Relaxed structures: In0.5625Ga0.4375As/InAs0.4375P0.5625 on InAs(001)

Each layer is strained to the substrate's lattice, and an alloy is one quasirandom cell.

A superlattice of the two layers (As33Ga11In37P15), relaxed in r2SCAN:
96
Lattice="8.6069 0 0 0 8.6069 0 0 0 34.6244" pbc="T T T"
Ga 4.332 4.332 0.714
In 8.579 4.356 0.723
In 4.319 8.592 0.747
In 8.587 8.55 0.77
As 2.25 4.392 2.087
As 6.357 4.314 2.175
As 6.446 0.006 2.323
As 2.157 8.51 2.256
Ga 2.18 6.392 3.546
In 2.164 2.207 3.591
Ga 6.431 2.215 3.576
Ga 6.427 6.411 3.562
As 4.303 6.366 4.899
As 8.605 6.353 4.854
As 4.414 2.25 5.006
As 8.489 2.259 4.974
Ga 4.341 4.345 6.339
Ga 8.566 4.346 6.324
In 4.339 8.576 6.367
In 8.563 8.571 6.356
As 2.149 4.307 7.601
As 6.455 4.412 7.722
As 2.156 0.01 7.812
As 6.442 8.502 7.931
In 2.174 2.225 9.236
In 6.439 2.215 9.248
In 2.169 6.396 9.223
Ga 6.439 6.393 9.234
As 8.5 6.425 10.601
As 0.007 2.166 10.724
As 4.412 6.337 10.684
As 4.304 2.272 10.808
Ga 4.346 4.346 12.186
In 8.576 4.338 12.192
In 4.344 8.569 12.152
In 8.563 8.559 12.155
As 2.254 4.416 13.555
As 2.152 8.487 13.614
As 6.451 0 13.741
As 6.362 4.305 13.662
In 2.172 2.163 14.98
Ga 6.429 2.177 15.027
Ga 2.173 6.435 14.997
Ga 6.436 6.43 15.013
As 0.001 6.422 16.307
As 4.304 6.444 16.339
As 4.393 2.156 16.428
As 8.512 2.177 16.378
In 8.55 8.584 17.845
In 4.316 4.331 17.923
In 8.595 4.32 17.92
In 4.358 8.573 17.885
P 2.155 4.311 19.341
As 2.144 8.598 19.326
P 6.462 8.58 19.347
P 6.454 4.324 19.354
In 6.425 2.149 20.738
In 2.19 2.189 20.797
In 2.15 6.417 20.828
In 6.457 6.452 20.797
P 4.329 2.154 22.228
P 4.319 6.448 22.232
P 8.592 6.446 22.238
As 8.589 2.154 22.251
In 4.353 4.303 23.663
In 8.558 4.352 23.717
In 4.346 8.603 23.654
In 8.563 8.552 23.707
As 2.166 4.318 25.159
P 6.44 4.318 25.161
As 2.167 8.589 25.154
P 6.439 8.589 25.156
In 6.455 2.153 26.564
In 6.412 6.451 26.614
In 2.151 2.147 26.651
In 2.201 6.457 26.701
As 8.581 2.15 28.136
As 4.329 2.157 28.122
P 4.333 6.448 28.125
As 8.584 6.458 28.14
In 4.317 4.349 29.606
In 4.355 8.56 29.578
In 8.554 0.001 29.67
In 8.597 4.303 29.662
P 2.173 4.319 31.05
P 6.437 4.31 31.065
As 2.191 8.597 31.089
P 6.414 8.602 31.105
In 2.235 2.214 32.523
In 6.376 2.172 32.502
In 6.429 6.437 32.51
In 2.181 6.398 32.562
As 8.604 2.142 33.926
P 8.587 6.461 33.905
P 4.311 2.26 34.049
P 4.328 6.356 34.01
